Relaxed structures from a DFT study of an adlayer of CoCp on Al/Co-terminated CoAl(110)

They can include metastable forms and reference structures, such as a clean host or a free molecule. Learned potentials proposed many of the starting structures, and made any amorphous part.

A slab (Al32C15Co35H15, net moment 8.4 μB), relaxed in rev-vdW-DF2 with the first 32 atoms held:
97
Lattice="9.8332 0 0 -3.2777 9.2708 0 0 0 25" pbc="T T F"
Al 0 0 6
Co 2.458 0 6
Al 4.917 0 6
Co 7.375 0 6
Co -0.819 2.318 6
Al 1.639 2.318 6
Co 4.097 2.318 6
Al 6.555 2.318 6
Al -1.639 4.635 6
Co 0.819 4.635 6
Al 3.278 4.635 6
Co 5.736 4.635 6
Co -2.458 6.953 6
Al 0 6.953 6
Co 2.458 6.953 6
Al 4.917 6.953 6
Co 0.819 1.159 8.007
Al 3.278 1.159 8.007
Co 5.736 1.159 8.007
Al 8.194 1.159 8.007
Al 0 3.477 8.007
Co 2.458 3.477 8.007
Al 4.917 3.477 8.007
Co 7.375 3.477 8.007
Co -0.819 5.794 8.007
Al 1.639 5.794 8.007
Co 4.097 5.794 8.007
Al 6.555 5.794 8.007
Al -1.639 8.112 8.007
Co 0.819 8.112 8.007
Al 3.278 8.112 8.007
Co 5.736 8.112 8.007
Al 0.001 0.004 10.013
Co 2.463 0.008 10.02
Al 4.919 0.004 10.029
Co -0.811 2.308 9.999
Al 1.642 2.312 10.037
Co 4.091 2.314 10.029
Al 6.549 2.309 9.98
Co 0.833 4.625 9.998
Al 3.282 4.638 10.008
Co 5.725 4.641 10
Al 8.192 4.632 10.002
Al 0.001 6.955 9.96
Co 2.464 6.962 10.018
Al 4.911 6.955 10.038
Co 7.36 6.962 9.999
Co 4.095 9.263 10.029
Co 7.33 3.412 11.887
Co -0.774 5.859 11.872
Co 0.817 1.18 12.03
Co 5.73 1.151 11.999
Co 2.455 3.477 12.01
Co 4.114 5.796 12.027
Co 0.808 8.098 11.957
Co 5.734 8.104 12.017
Al 8.189 1.146 12.124
Al -0.08 3.527 12.08
Al 4.909 3.468 12.126
Al 6.63 5.735 12.089
Al 1.66 5.804 12.084
Al -1.638 8.133 12.09
Al 3.241 1.182 12.313
Al 3.307 8.085 12.316
Co 1.314 2.605 13.82
Co 5.278 6.727 13.828
Co 1.585 9.208 13.78
H -0.133 5.024 14.491
H -1.928 5.697 14.502
H 8.478 2.666 15.004
C 0.322 4.152 14.954
C 6.991 6.068 14.953
H -2.479 8.28 15.096
C -0.317 2.907 15.228
H 5.787 4.197 15.206
H 2.433 4.837 15.266
C 5.872 5.274 15.339
H 0.237 7.202 15.342
C 6.704 7.428 15.278
C 3.628 0.167 15.449
H 2.587 0.457 15.381
C 1.682 4.059 15.373
H 2.928 7.311 15.376
C 0.841 8.103 15.408
C 5.935 0.265 15.533
H 6.952 0.646 15.548
C 4.75 1.056 15.53
H 4.712 2.142 15.546
C 2.263 8.161 15.451
C 0.646 2.049 15.831
C 1.873 2.768 15.935
C 4.906 6.138 15.923
C 5.417 7.468 15.884
H 0.46 1.037 16.183
H 4.925 8.35 16.279
H 2.781 2.409 16.403
H 3.966 5.825 16.369

A slab (Al32C20Co36H20, net moment 12.6 μB), relaxed in rev-vdW-DF2 with the first 32 atoms held:
108
Lattice="9.8332 0 0 -3.2777 9.2708 0 0 0 25" pbc="T T F"
Al 0 0 6
Co 2.458 0 6
Al 4.917 0 6
Co 7.375 0 6
Co -0.819 2.318 6
Al 1.639 2.318 6
Co 4.097 2.318 6
Al 6.555 2.318 6
Al -1.639 4.635 6
Co 0.819 4.635 6
Al 3.278 4.635 6
Co 5.736 4.635 6
Co -2.458 6.953 6
Al 0 6.953 6
Co 2.458 6.953 6
Al 4.917 6.953 6
Co 0.819 1.159 8.007
Al 3.278 1.159 8.007
Co 5.736 1.159 8.007
Al 8.194 1.159 8.007
Al 0 3.477 8.007
Co 2.458 3.477 8.007
Al 4.917 3.477 8.007
Co 7.375 3.477 8.007
Co -0.819 5.794 8.007
Al 1.639 5.794 8.007
Co 4.097 5.794 8.007
Al 6.555 5.794 8.007
Al -1.639 8.112 8.007
Co 0.819 8.112 8.007
Al 3.278 8.112 8.007
Co 5.736 8.112 8.007
Al -0.002 0.008 9.991
Co 2.456 0.003 10.022
Al 4.908 0 9.99
Co 7.374 0.003 10.017
Al 1.638 2.321 10.013
Co 4.094 2.318 10.017
Al 6.553 2.318 10.013
Co 9.01 2.319 10.022
Co 0.818 4.638 10.017
Al 3.275 4.644 9.99
Co 5.733 4.639 10.022
Al 8.186 4.635 9.99
Al -0.003 6.954 10.013
Co 2.454 6.955 10.022
Al 4.915 6.956 10.013
Co 7.372 6.954 10.017
Co 5.725 1.148 11.972
Co 0.821 1.17 11.986
Co 2.466 3.491 11.972
Co 7.366 3.472 11.986
Co -0.83 5.783 11.971
Co 4.099 5.805 11.986
Co 0.81 8.107 11.986
Co 5.743 8.126 11.971
Al -0.019 3.494 12.122
Al 4.894 3.489 12.122
Al -1.661 8.125 12.122
Al 3.259 8.129 12.122
Al 3.272 1.167 12.172
Al 8.185 1.162 12.172
Al 1.63 5.798 12.173
Al 6.549 5.802 12.172
Co 1.55 2.442 13.783
Co 6.409 2.362 13.783
Co -0.146 6.997 13.782
Co 4.827 7.077 13.782
H -0.944 3.49 14.521
H 4.589 4.363 14.522
H 2.335 8.126 14.521
H -1.965 9 14.519
H 7.777 0.39 14.898
H 3.864 1.811 14.901
C 0.002 3.166 14.945
C 5.211 3.579 14.946
H 1.219 5.026 14.901
H 7.141 6.448 14.899
C 3.281 7.801 14.945
C -1.343 8.215 14.943
C 4.82 2.227 15.187
C 1.146 3.985 15.188
C -1.735 6.864 15.185
C 4.425 8.62 15.186
H -0.336 0.993 15.388
C 0.312 1.856 15.425
C 6.549 3.724 15.424
H 7.147 4.623 15.388
H 2.941 5.629 15.39
C 3.59 6.492 15.425
C -0.005 8.359 15.423
H 0.593 9.259 15.386
C 5.874 1.573 15.86
C 2.114 3.21 15.862
C -0.683 6.21 15.861
C 5.393 7.846 15.861
C 1.612 1.894 15.997
C 6.948 2.485 15.996
C 4.89 6.53 15.998
C 0.391 7.122 15.997
H 5.867 0.549 16.214
H 3.077 3.559 16.216
H -0.692 5.186 16.216
H 6.356 8.195 16.215
H 2.12 1.065 16.48
H 7.899 2.283 16.477
H 5.398 5.701 16.481
H 1.342 6.919 16.48

A slab (Al32C20Co36H20, net moment 12.8 μB), relaxed in rev-vdW-DF2 with the first 32 atoms held:
108
Lattice="9.8332 0 0 -3.2777 9.2708 0 0 0 25" pbc="T T F"
Al 0 0 6
Co 2.458 0 6
Al 4.917 0 6
Co 7.375 0 6
Co -0.819 2.318 6
Al 1.639 2.318 6
Co 4.097 2.318 6
Al 6.555 2.318 6
Al -1.639 4.635 6
Co 0.819 4.635 6
Al 3.278 4.635 6
Co 5.736 4.635 6
Co -2.458 6.953 6
Al 0 6.953 6
Co 2.458 6.953 6
Al 4.917 6.953 6
Co 0.819 1.159 8.007
Al 3.278 1.159 8.007
Co 5.736 1.159 8.007
Al 8.194 1.159 8.007
Al 0 3.477 8.007
Co 2.458 3.477 8.007
Al 4.917 3.477 8.007
Co 7.375 3.477 8.007
Co -0.819 5.794 8.007
Al 1.639 5.794 8.007
Co 4.097 5.794 8.007
Al 6.555 5.794 8.007
Al -1.639 8.112 8.007
Co 0.819 8.112 8.007
Al 3.278 8.112 8.007
Co 5.736 8.112 8.007
Al -0.001 0.005 9.993
Co 2.456 0.008 10.018
Al 1.637 2.326 10.016
Co 4.094 2.319 10.027
Al 6.549 2.31 10.015
Co 9.01 2.323 10.01
Al -1.64 4.64 9.993
Co 0.817 4.644 10.018
Al 3.275 4.632 9.989
Co 5.734 4.626 10.018
Al 4.91 6.946 10.015
Al -0.001 6.961 10.016
Co 2.455 6.955 10.027
Co 7.371 6.959 10.01
Al 1.636 9.267 9.989
Co 4.095 9.261 10.018
Co 5.724 1.122 11.985
Co 0.812 1.178 11.978
Co 2.45 3.499 11.999
Co 7.373 3.475 11.954
Co -0.827 5.813 11.978
Co 4.085 5.758 11.985
Co 0.811 8.134 11.999
Co 5.734 8.111 11.954
Al 3.282 1.164 12.143
Al 8.187 1.162 12.107
Al -0.005 3.485 12.132
Al 1.644 5.8 12.144
Al 6.549 5.797 12.107
Al -1.644 8.121 12.132
Al 4.905 3.464 12.187
Al 3.266 8.099 12.187
Co 1.671 2.294 13.802
Co 6.582 2.278 13.784
Co 0.032 6.929 13.802
Co 4.944 6.914 13.784
H 9.133 0.26 14.355
H 7.496 4.895 14.355
H 4.119 1.316 14.614
H 2.479 5.951 14.615
C 7.192 3.967 14.825
H 0.356 4.356 14.814
C 5.552 8.603 14.825
H -1.28 8.992 14.814
C 3.158 1.597 15.037
H -0.714 2.837 15.009
C 1.518 6.232 15.038
H -2.353 7.475 15.009
H 5.001 4.23 15.061
H 3.361 8.865 15.061
C 2.03 0.735 15.177
C 8.063 2.914 15.223
C 5.871 3.612 15.239
C 0.39 5.371 15.178
C 6.424 7.55 15.223
C 4.231 8.247 15.239
C 2.789 2.864 15.596
C 1.149 7.498 15.597
H 3.385 3.764 15.658
H 1.746 8.398 15.66
C 1.018 1.434 15.881
C 7.301 1.95 15.922
C 5.949 2.368 15.928
C -0.622 6.07 15.882
C 5.662 6.586 15.921
C 4.311 7.002 15.928
C 1.49 2.735 16.146
C -0.15 7.37 16.147
H 0.063 1.031 16.192
H -1.578 5.667 16.193
H 7.68 1.048 16.388
H 5.133 1.848 16.417
H 6.042 5.684 16.387
H 3.495 6.482 16.416
H 0.952 3.507 16.687
H -0.687 8.143 16.688

A slab (Al32C20Co36H20, net moment 12.7 μB), relaxed in rev-vdW-DF2 with the first 32 atoms held:
108
Lattice="9.8332 0 0 -3.2777 9.2708 0 0 0 25" pbc="T T F"
Al 0 0 6
Co 2.458 0 6
Al 4.917 0 6
Co 7.375 0 6
Co -0.819 2.318 6
Al 1.639 2.318 6
Co 4.097 2.318 6
Al 6.555 2.318 6
Al -1.639 4.635 6
Co 0.819 4.635 6
Al 3.278 4.635 6
Co 5.736 4.635 6
Co -2.458 6.953 6
Al 0 6.953 6
Co 2.458 6.953 6
Al 4.917 6.953 6
Co 0.819 1.159 8.007
Al 3.278 1.159 8.007
Co 5.736 1.159 8.007
Al 8.194 1.159 8.007
Al 0 3.477 8.007
Co 2.458 3.477 8.007
Al 4.917 3.477 8.007
Co 7.375 3.477 8.007
Co -0.819 5.794 8.007
Al 1.639 5.794 8.007
Co 4.097 5.794 8.007
Al 6.555 5.794 8.007
Al -1.639 8.112 8.007
Co 0.819 8.112 8.007
Al 3.278 8.112 8.007
Co 5.736 8.112 8.007
Al 0.003 0.003 9.992
Co 2.46 0.006 10.017
Co -0.819 2.321 10.01
Al 1.641 2.324 10.015
Co 4.097 2.319 10.027
Al 6.552 2.309 10.015
Al -1.636 4.638 9.992
Co 0.821 4.641 10.017
Al 3.279 4.632 9.991
Co 5.738 4.625 10.018
Al 4.913 6.944 10.015
Co -2.458 6.957 10.01
Al 0.002 6.96 10.015
Co 2.459 6.955 10.027
Al 1.64 9.268 9.991
Co 4.099 9.26 10.018
Co 5.734 1.124 11.989
Co 0.819 1.172 11.977
Co 2.457 3.494 11.998
Co 7.379 3.47 11.953
Co -0.819 5.808 11.977
Co 4.096 5.76 11.99
Co 0.818 8.13 11.999
Co 5.741 8.107 11.951
Al 3.288 1.159 12.135
Al 8.2 1.155 12.108
Al 0 3.481 12.135
Al 1.65 5.795 12.136
Al 6.561 5.791 12.109
Al -1.639 8.117 12.136
Al 4.916 3.465 12.186
Al 3.278 8.1 12.187
Co 1.679 2.284 13.8
Co 6.621 2.269 13.789
Co 0.041 6.921 13.8
Co 4.984 6.907 13.788
H 9.097 0.273 14.384
H 7.473 4.899 14.38
H 4.204 1.539 14.578
H 2.557 6.161 14.588
C 7.208 3.957 14.844
H 0.577 4.397 14.804
C 5.56 8.599 14.845
H -1.041 9.036 14.808
C 3.233 1.735 15.024
H -0.658 2.891 14.968
C 1.585 6.36 15.031
H -2.297 7.548 14.965
C 2.187 0.778 15.176
C 8.121 2.926 15.205
H 5.015 4.151 15.153
C 0.532 5.41 15.175
C 6.481 7.574 15.202
H 3.366 8.777 15.154
C 5.909 3.559 15.289
C 4.265 8.19 15.288
C 2.763 2.966 15.582
H 3.275 3.921 15.616
C 1.122 7.592 15.593
H 1.638 8.543 15.633
C 1.121 1.391 15.882
C 7.404 1.929 15.905
C -0.531 6.026 15.882
C 5.772 6.569 15.899
C 4.406 6.934 15.945
C 6.041 2.305 15.951
C 1.483 2.727 16.143
C -0.161 7.358 16.149
H 0.201 0.912 16.195
H -1.454 5.552 16.191
H 7.82 1.033 16.35
H 6.194 5.674 16.339
H 5.25 1.751 16.445
H 3.619 6.373 16.439
H 0.882 3.449 16.685
H -0.759 8.083 16.693
